Relaxed structures: Fm-3m Pt(111) on P-3m1 La2O2S(01-11)

14 cells of Pt(111) on 3 of La2O2S(01-11), with [1-43] along [10-1-1]; the film is strained by +2.2% and −1.9% in the plane and −0.1% along its normal. The learned potential PET-MAD placed the film on the substrate, for up to three pairs of terminations. DFT then relaxed up to 6 Å on each side of the interface, with the rest of the substrate held and the rest of the film rigid, and the same atoms of each slab alone.

The interface (La36O36Pt84S18), relaxed in r2SCAN+rVV10:
174
Lattice="6.0636 7.7653 0 -6.0636 7.7653 0 0 0 44.8" pbc="T T F"
O -0.003 3.503 7.243
O -2.024 11.268 7.243
O 2.018 11.268 7.243
S -0.003 0.064 7.826
S -2.024 7.83 7.826
S 2.019 7.83 7.826
La -4.048 10.186 7.776
La -0.005 10.186 7.776
La 4.037 10.186 7.776
La -4.045 5.593 8.193
La -0.002 5.593 8.193
La 4.04 5.593 8.193
O -2.022 4.558 8.943
O 2.02 4.558 8.943
O -0.001 12.323 8.943
O -4.044 9.672 10.115
O -0.002 9.672 10.115
O 4.041 9.672 10.115
La -0.003 0.809 10.846
La -2.024 8.575 10.846
La 2.018 8.575 10.846
S -4.045 6.313 11.054
S -0.003 6.313 11.054
S 4.04 6.313 11.054
La -2.022 4.046 11.243
La 2.02 4.046 11.243
La -0.001 11.811 11.243
O 0 2.962 11.953
O -2.021 10.727 11.953
O 2.021 10.727 11.953
O 0 0.321 13.234
O -2.021 8.086 13.234
O 2.021 8.086 13.234
La -4.042 6.994 13.99
La 0 6.994 13.99
La 4.042 6.994 13.99
S -2.021 4.735 14.156
S 2.021 4.735 14.156
S 0 12.5 14.156
La 0 2.476 14.323
La -2.021 10.241 14.323
La 2.021 10.241 14.323
O -4.042 9.149 15.078
O 0 9.149 15.078
O 4.042 9.149 15.078
O -4.042 6.508 16.359
O 0 6.508 16.359
O 4.042 6.508 16.359
La -2.021 5.416 17.115
La 2.021 5.416 17.115
La 0 13.181 17.115
S 0 3.157 17.281
S -2.021 10.922 17.281
S 2.021 10.922 17.281
La -4.042 8.663 17.447
La 0 8.663 17.447
La 4.042 8.663 17.447
O -2.021 7.571 18.203
O 2.021 7.571 18.203
O 0 15.336 18.203
O -2.002 4.944 19.456
O 1.996 4.944 19.476
O 0.007 12.721 19.463
La -0.002 3.837 20.231
La 2.026 11.623 20.248
La -2.023 11.631 20.266
S -4.056 9.334 20.442
S 4.066 9.327 20.428
S -0.007 9.375 20.423
La -2 7.123 20.506
La 1.997 7.117 20.548
La 0.006 14.801 20.597
O 3.954 6.085 21.242
O -3.926 6.091 21.251
O -0.03 6.062 21.318
O -2.18 11.029 22.55
O 2.18 11.032 22.514
O -0.002 3.392 22.561
O 0.005 12.513 22.727
La 0.012 10.244 23.268
La -4.078 10.121 23.432
La 4.061 10.053 23.392
La -4.088 5.528 23.554
La 4.105 5.564 23.581
La -0.021 5.541 23.65
S 1.977 7.836 23.681
S 0.068 0.113 23.757
S -2.01 7.905 24.122
O -2.073 4.49 24.227
O 2.035 4.605 24.221
Pt 1.806 7.686 26.038
Pt -5.617 8.178 26.086
Pt -0.789 8.758 26.111
Pt -2.495 4.303 26.248
Pt -2.99 7.103 26.208
Pt 1.329 10.482 26.16
Pt -1.235 11.487 26.206
Pt 0.051 3.162 26.346
Pt 2.206 4.823 26.27
Pt 3.933 9.323 26.337
Pt 0.827 13.191 26.34
Pt 4.35 6.566 26.413
Pt -3.441 9.884 26.394
Pt -0.394 6.029 26.52
Pt 0.741 8.903 28.414
Pt -3.538 5.619 28.494
Pt -4.046 8.345 28.532
Pt 2.923 10.626 28.531
Pt -0.535 1.675 28.584
Pt 1.641 3.369 28.629
Pt -0.939 4.474 28.637
Pt 3.822 5.002 28.563
Pt 1.274 6.151 28.551
Pt -1.435 7.297 28.628
Pt 3.326 7.841 28.588
Pt -1.802 10.006 28.567
Pt 0.353 11.674 28.578
Pt -0.108 14.467 28.605
Pt 1.062 1.867 30.822
Pt -1.535 2.983 30.818
Pt 0.65 4.665 30.837
Pt -1.964 5.766 30.829
Pt 2.809 6.314 30.81
Pt -4.552 6.862 30.795
Pt 0.222 7.433 30.791
Pt 4.954 7.982 30.829
Pt -2.411 8.542 30.827
Pt 2.337 9.115 30.772
Pt -0.217 10.177 30.796
Pt -2.809 11.303 30.816
Pt 1.952 11.879 30.797
Pt -0.655 12.963 30.828
Pt 0.066 3.172 33.043
Pt -2.533 4.281 33.043
Pt 2.231 4.835 33.043
Pt -0.367 5.945 33.043
Pt 4.397 6.5 33.043
Pt -2.966 7.054 33.043
Pt 1.798 7.609 33.043
Pt -5.565 8.164 33.043
Pt -0.8 8.718 33.043
Pt 3.964 9.273 33.043
Pt -3.399 9.828 33.043
Pt 1.365 10.382 33.043
Pt -1.234 11.492 33.043
Pt 0.932 13.156 33.043
Pt -0.508 1.681 35.287
Pt 1.658 3.345 35.287
Pt -0.941 4.455 35.287
Pt 3.824 5.009 35.287
Pt -3.539 5.564 35.287
Pt 1.225 6.119 35.287
Pt -1.374 7.228 35.287
Pt 3.39 7.783 35.287
Pt -3.973 8.337 35.287
Pt 0.792 8.892 35.287
Pt -1.807 10.001 35.287
Pt 2.957 10.556 35.287
Pt 0.359 11.665 35.287
Pt -0.075 14.439 35.287
Pt 1.08 1.862 37.57
Pt -1.519 2.971 37.57
Pt 0.647 4.635 37.57
Pt -1.952 5.745 37.57
Pt 2.812 6.299 37.57
Pt -4.55 6.854 37.57
Pt 0.214 7.409 37.57
Pt 4.978 7.963 37.57
Pt -2.385 8.518 37.57
Pt 2.379 9.072 37.57
Pt -0.219 10.182 37.57
Pt -2.818 11.291 37.57
Pt 1.946 11.846 37.57
Pt -0.652 12.955 37.57

The strained slab of Fm-3m Pt(111) alone (Pt84), relaxed in r2SCAN+rVV10:
84
Lattice="6.0636 7.7653 0 -6.0636 7.7653 0 0 0 25.6" pbc="T T F"
Pt 0.049 3.229 7.192
Pt -2.549 4.337 7.193
Pt 2.216 4.892 7.193
Pt -0.385 6.003 7.193
Pt 4.379 6.558 7.193
Pt -2.983 7.112 7.192
Pt 1.782 7.665 7.193
Pt -5.58 8.22 7.193
Pt -0.817 8.775 7.192
Pt 3.946 9.33 7.193
Pt -3.417 9.886 7.192
Pt 1.347 10.441 7.193
Pt -1.249 11.548 7.192
Pt 0.915 13.213 7.193
Pt -0.511 1.717 9.468
Pt 1.655 3.38 9.469
Pt -0.944 4.491 9.468
Pt 3.821 5.045 9.468
Pt -3.543 5.6 9.468
Pt 1.222 6.153 9.468
Pt -1.377 7.264 9.469
Pt 3.387 7.818 9.469
Pt -3.976 8.373 9.469
Pt 0.789 8.927 9.468
Pt -1.81 10.036 9.468
Pt 2.953 10.592 9.469
Pt 0.355 11.701 9.469
Pt -0.078 14.475 9.469
Pt 1.078 1.871 11.699
Pt -1.52 2.98 11.699
Pt 0.645 4.644 11.699
Pt -1.953 5.753 11.699
Pt 2.811 6.307 11.699
Pt -4.552 6.863 11.699
Pt 0.213 7.417 11.699
Pt 4.976 7.972 11.699
Pt -2.386 8.526 11.699
Pt 2.378 9.081 11.699
Pt -0.221 10.19 11.699
Pt -2.819 11.299 11.699
Pt 1.944 11.855 11.699
Pt -0.654 12.964 11.699
Pt 0.073 3.141 13.922
Pt -2.526 4.251 13.922
Pt 2.238 4.805 13.922
Pt -0.361 5.915 13.922
Pt 4.404 6.469 13.922
Pt -2.959 7.024 13.922
Pt 1.805 7.579 13.922
Pt -5.558 8.133 13.922
Pt -0.794 8.688 13.922
Pt 3.971 9.243 13.922
Pt -3.392 9.797 13.922
Pt 1.372 10.352 13.922
Pt -1.227 11.461 13.922
Pt 0.939 13.125 13.922
Pt -0.501 1.651 16.166
Pt 1.665 3.315 16.166
Pt -0.934 4.425 16.166
Pt 3.831 4.979 16.166
Pt -3.532 5.534 16.166
Pt 1.232 6.088 16.166
Pt -1.367 7.198 16.166
Pt 3.397 7.753 16.166
Pt -3.966 8.307 16.166
Pt 0.799 8.862 16.166
Pt -1.8 9.971 16.166
Pt 2.964 10.526 16.166
Pt 0.366 11.635 16.166
Pt -0.068 14.408 16.166
Pt 1.087 1.832 18.449
Pt -1.512 2.941 18.449
Pt 0.654 4.605 18.449
Pt -1.945 5.714 18.449
Pt 2.819 6.269 18.449
Pt -4.543 6.824 18.449
Pt 0.221 7.378 18.449
Pt 4.985 7.933 18.449
Pt -2.378 8.488 18.449
Pt 2.386 9.042 18.449
Pt -0.212 10.152 18.449
Pt -2.811 11.261 18.449
Pt 1.953 11.816 18.449
Pt -0.645 12.925 18.449
